Relaxed structures: P63/mmc K3P(10-10) on Pm-3m SrTiO3(110)

2 cells of K3P(10-10) on 5 of SrTiO3(110), with [1-210] along [1-10]; the film is strained by −2.1% and −2.2% in the plane and +1.7% along its normal. The learned potential PET-MAD placed the film on the substrate, for up to three pairs of terminations. DFT then relaxed up to 6 Å on each side of the interface, with the rest of the substrate held and the rest of the film rigid, and the same atoms of each slab alone.

The interface (60 K, 105 O, 20 P, 35 Sr and 35 Ti atoms), relaxed in r2SCAN+rVV10:
255
Lattice="0 5.5182 0 -19.5099 0 0 0 0 60.48" pbc="T T F"
O -17.556 4.438 7.689
O -13.654 4.438 7.689
O -9.752 4.438 7.689
O -5.85 4.438 7.689
O -1.948 4.438 7.689
O -19.508 2.602 8.595
O -15.606 2.602 8.595
O -11.704 2.602 8.595
O -7.802 2.602 8.595
O -3.9 2.602 8.595
Ti -17.558 3.034 8.718
Ti -13.656 3.034 8.718
Ti -9.754 3.034 8.718
Ti -5.852 3.034 8.718
Ti -1.95 3.034 8.718
Sr -15.606 0.075 8.771
Sr -11.704 0.075 8.771
Sr -7.802 0.075 8.771
Sr -3.901 0.075 8.771
Sr 0.001 0.075 8.771
O -17.558 1.203 10.008
O -13.656 1.203 10.008
O -9.754 1.203 10.008
O -5.852 1.203 10.008
O -1.95 1.203 10.008
O -17.559 3.964 10.268
O -13.657 3.964 10.268
O -9.755 3.964 10.268
O -5.854 3.964 10.268
O -1.951 3.964 10.268
Ti -17.557 0.065 11.495
Ti -13.655 0.065 11.495
Ti -9.753 0.065 11.495
Ti -5.851 0.065 11.495
Ti -1.949 0.065 11.495
Sr -15.607 2.793 11.541
Sr -11.705 2.793 11.541
Sr -7.803 2.793 11.541
Sr -3.901 2.793 11.541
Sr 0.001 2.793 11.541
O -15.608 5.502 11.503
O -11.706 5.502 11.503
O -7.804 5.502 11.503
O -3.902 5.502 11.503
O 0 5.502 11.503
O -17.559 1.38 12.888
O -13.657 1.38 12.888
O -9.755 1.38 12.888
O -5.853 1.38 12.888
O -1.951 1.38 12.888
O -17.559 4.139 12.888
O -13.657 4.139 12.888
O -9.755 4.139 12.888
O -5.853 4.139 12.888
O -1.951 4.139 12.888
Sr -15.608 0 14.267
Sr -11.706 0 14.267
Sr -7.804 0 14.267
Sr -3.902 0 14.267
Sr 0 0 14.267
Ti -17.559 2.759 14.267
O -15.608 2.759 14.267
Ti -13.657 2.759 14.267
O -11.706 2.759 14.267
Ti -9.755 2.759 14.267
O -7.804 2.759 14.267
Ti -5.853 2.759 14.267
O -3.902 2.759 14.267
Ti -1.951 2.759 14.267
O 0 2.759 14.267
O -17.559 1.38 15.647
O -13.657 1.38 15.647
O -9.755 1.38 15.647
O -5.853 1.38 15.647
O -1.951 1.38 15.647
O -17.559 4.139 15.647
O -13.657 4.139 15.647
O -9.755 4.139 15.647
O -5.853 4.139 15.647
O -1.951 4.139 15.647
Ti -17.559 0 17.026
O -15.608 0 17.026
Ti -13.657 0 17.026
O -11.706 0 17.026
Ti -9.755 0 17.026
O -7.804 0 17.026
Ti -5.853 0 17.026
O -3.902 0 17.026
Ti -1.951 0 17.026
O 0 0 17.026
Sr -15.608 2.759 17.026
Sr -11.706 2.759 17.026
Sr -7.804 2.759 17.026
Sr -3.902 2.759 17.026
Sr 0 2.759 17.026
O -17.559 1.38 18.406
O -13.657 1.38 18.406
O -9.755 1.38 18.406
O -5.853 1.38 18.406
O -1.951 1.38 18.406
O -17.559 4.139 18.406
O -13.657 4.139 18.406
O -9.755 4.139 18.406
O -5.853 4.139 18.406
O -1.951 4.139 18.406
Sr -15.608 0 19.785
Sr -11.706 0 19.785
Sr -7.804 0 19.785
Sr -3.902 0 19.785
Sr 0 0 19.785
Ti -17.559 2.759 19.785
O -15.608 2.759 19.785
Ti -13.657 2.759 19.785
O -11.706 2.759 19.785
Ti -9.755 2.759 19.785
O -7.804 2.759 19.785
Ti -5.853 2.759 19.785
O -3.902 2.759 19.785
Ti -1.951 2.759 19.785
O 0 2.759 19.785
O -13.666 4.169 21.135
O -5.845 4.17 21.134
O -9.755 1.387 21.223
O -9.755 4.132 21.156
O -17.567 4.168 21.159
O -1.943 4.166 21.159
O -17.553 1.417 21.281
O -13.665 1.417 21.267
O -5.846 1.418 21.267
O -1.957 1.416 21.28
Ti -13.664 0.013 22.535
Ti -9.756 0.027 22.528
Ti -5.848 0.013 22.535
Sr -11.681 2.742 22.469
Sr -7.83 2.742 22.469
Sr -15.607 2.751 22.495
Sr -3.904 2.751 22.495
Sr -0.002 2.758 22.483
Ti -17.552 0.026 22.567
Ti -1.961 0.026 22.568
O -15.604 5.459 22.598
O -11.707 5.469 22.552
O -7.804 5.469 22.552
O -3.907 5.459 22.597
O 0 5.494 22.618
O -17.566 3.898 23.826
O -13.615 3.88 23.784
O -9.757 3.93 23.833
O -5.896 3.878 23.781
O -1.945 3.9 23.828
O -13.646 1.099 24.137
O -5.865 1.098 24.136
O -9.757 1.156 24.056
O -17.529 1.106 24.176
O -1.985 1.108 24.175
Sr -0.002 5.45 25.227
Sr -11.687 5.47 25.158
Sr -7.825 5.47 25.158
Ti -17.567 2.88 25.301
Ti -13.607 2.854 25.26
Ti -9.756 2.91 25.326
Ti -5.905 2.855 25.259
Ti -1.947 2.882 25.304
Sr -15.567 5.466 25.323
Sr -3.947 5.467 25.326
O -11.659 2.463 25.443
O -7.854 2.464 25.441
O -0.002 2.513 25.415
O -15.578 2.525 25.461
O -3.933 2.526 25.463
O -13.542 4.182 26.438
O -5.973 4.184 26.433
O -17.539 4.216 26.502
O -1.975 4.22 26.504
O -9.758 4.298 26.474
K -15.359 3.044 28.117
K -4.17 3.049 28.122
K -11.696 4.529 28.597
K -7.838 4.526 28.592
K -17.892 5.262 29.134
K -1.674 5.279 29.165
P -14.792 0.152 29.794
P -4.818 0.168 29.762
P -0.038 2.712 31.022
K -12.957 2.553 31.06
K -6.62 2.554 31.06
P -9.789 2.863 31.067
K -16.341 2.678 31.367
K -3.23 2.672 31.386
K -9.805 0.057 32.48
K -19.438 5.475 32.649
K -14.524 5.444 32.908
K -5.074 5.443 32.899
K -17.888 2.709 34.481
P -14.659 2.715 34.537
K -11.431 2.728 34.483
K -8.133 2.709 34.481
P -4.904 2.715 34.537
K -1.676 2.728 34.483
K -16.312 5.489 36.146
K -13.012 5.463 36.148
P -9.783 5.482 36.092
K -6.557 5.489 36.146
K -3.257 5.463 36.148
P -0.029 5.482 36.092
K -14.669 2.714 37.828
K -9.798 2.722 37.77
K -4.914 2.714 37.828
K -0.043 2.722 37.77
K -17.888 5.468 39.45
P -14.659 5.474 39.506
K -11.431 5.487 39.452
K -8.133 5.468 39.45
P -4.904 5.474 39.506
K -1.676 5.487 39.452
K -16.312 2.73 41.116
K -13.012 2.704 41.117
P -9.783 2.723 41.062
K -6.557 2.73 41.116
K -3.257 2.704 41.117
P -0.029 2.723 41.062
K -9.798 5.481 42.739
K -0.043 5.481 42.739
K -14.669 5.473 42.798
K -4.914 5.473 42.798
K -17.888 2.709 44.42
K -11.431 2.728 44.422
K -8.133 2.709 44.42
K -1.676 2.728 44.422
P -14.659 2.715 44.476
P -4.904 2.715 44.476
P -9.783 5.482 46.031
P -0.029 5.482 46.031
K -16.312 5.489 46.085
K -13.012 5.463 46.087
K -6.557 5.489 46.085
K -3.257 5.463 46.087
K -9.801 2.722 47.645
K -0.046 2.722 47.645
K -14.67 2.712 47.887
K -4.915 2.712 47.887
K -17.879 5.481 49.353
K -11.449 5.482 49.368
K -8.124 5.481 49.353
K -1.694 5.482 49.368
P -14.667 5.475 49.606
P -4.912 5.475 49.606
P -9.788 2.723 50.883
P -0.033 2.723 50.883
K -16.357 2.724 51.213
K -12.975 2.721 51.221
K -6.602 2.724 51.213
K -3.22 2.721 51.221
K -9.77 5.487 52.7
K -0.015 5.487 52.7

The strained slab of P63/mmc K3P(10-10) alone (60 K and 20 P atoms), relaxed in r2SCAN+rVV10:
80
Lattice="0 5.5182 0 -19.5099 0 0 0 0 38.4" pbc="T T F"
K -14.689 2.725 6.789
K -4.923 2.728 6.791
K -11.487 5.478 8.248
K -17.855 5.483 8.269
K -8.101 5.49 8.262
K -1.732 5.481 8.254
P -14.671 5.482 8.598
P -4.915 5.482 8.6
P -9.805 2.719 9.867
P -0.049 2.725 9.872
K -16.344 2.722 10.136
K -13.015 2.718 10.103
K -6.593 2.725 10.132
K -3.258 2.721 10.118
K -9.835 5.479 11.583
K -0.076 5.479 11.588
K -14.687 5.479 11.83
K -4.943 5.48 11.828
K -17.929 2.715 13.392
P -14.701 2.721 13.448
K -11.473 2.734 13.394
K -8.174 2.715 13.392
P -4.946 2.721 13.448
K -1.718 2.734 13.394
P -9.825 5.488 15.003
P -0.07 5.488 15.003
K -16.353 5.495 15.057
K -13.053 5.469 15.059
K -6.598 5.495 15.057
K -3.298 5.469 15.059
K -14.71 2.72 16.739
K -9.839 2.728 16.68
K -4.955 2.72 16.739
K -0.084 2.728 16.68
K -17.929 5.474 18.361
P -14.701 5.48 18.417
K -11.473 5.494 18.363
K -8.174 5.474 18.361
P -4.946 5.48 18.417
K -1.718 5.494 18.363
K -16.353 2.736 20.027
K -13.053 2.709 20.028
P -9.825 2.729 19.973
K -6.598 2.736 20.027
K -3.298 2.709 20.028
P -0.07 2.729 19.973
K -14.71 5.479 21.709
K -9.839 5.487 21.65
K -4.955 5.479 21.709
K -0.084 5.487 21.65
K -17.929 2.715 23.331
K -11.473 2.734 23.333
K -8.174 2.715 23.331
K -1.718 2.734 23.333
P -14.701 2.721 23.387
P -4.946 2.721 23.387
P -9.825 5.488 24.942
P -0.07 5.488 24.942
K -16.353 5.495 24.996
K -13.053 5.469 24.998
K -6.598 5.495 24.996
K -3.298 5.469 24.998
K -9.842 2.728 26.556
K -0.087 2.728 26.556
K -14.711 2.718 26.798
K -4.957 2.718 26.798
K -17.921 5.487 28.264
K -11.49 5.489 28.279
K -8.165 5.487 28.264
K -1.735 5.489 28.279
P -14.708 5.481 28.517
P -4.953 5.481 28.517
P -9.829 2.729 29.794
P -0.074 2.729 29.794
K -16.398 2.73 30.124
K -13.016 2.727 30.131
K -6.643 2.73 30.124
K -3.261 2.727 30.131
K -9.811 5.493 31.611
K -0.056 5.493 31.611
